Relaxed surfaces of CoSbS (Pmn21)

Miller indices refer to the conventional cell with roughly a = 3.6 Å, b = 4.9 Å, c = 5.8 Å. A slab's termination, or an adsorbate's site, needn't be the most stable one. Unless it was free, the lattice is the bulk crystal's, which may come from another functional.

A (110) slab (10 Co, 10 S and 10 Sb atoms), relaxed in r2SCAN:
30
Lattice="5.8171 0 0 0 6.0499 0 0 0 27.1292" pbc="T T F"
Sb 5.114 5.357 7.137
S 3.813 2.327 7.424
Co 5.811 1.585 7.914
Co 3.053 4.262 8.07
Sb 2.222 0.578 8.297
S 0.859 3.643 8.283
Sb 5.102 1.204 10.134
S 3.762 4.283 10.095
Co 0.041 3.54 10.569
Co 2.937 0.245 10.772
Sb 2.215 2.578 11.261
S 0.837 5.609 11.272
Sb 5.117 3.354 12.938
S 3.727 0.304 12.983
Co 0.038 5.664 13.482
Co 2.946 2.403 13.648
S 0.819 1.713 14.147
Sb 2.208 4.712 14.191
S 3.746 2.457 15.857
Sb 5.124 5.488 15.868
Co 0.029 1.772 16.357
Co 2.95 4.526 16.56
Sb 2.193 0.813 16.995
S 0.854 3.784 17.034
Sb 5.13 1.439 18.832
S 3.767 4.423 18.846
Co 0.144 3.805 19.06
Co 2.902 0.432 19.215
S 0.905 5.74 19.705
Sb 2.205 2.71 19.992
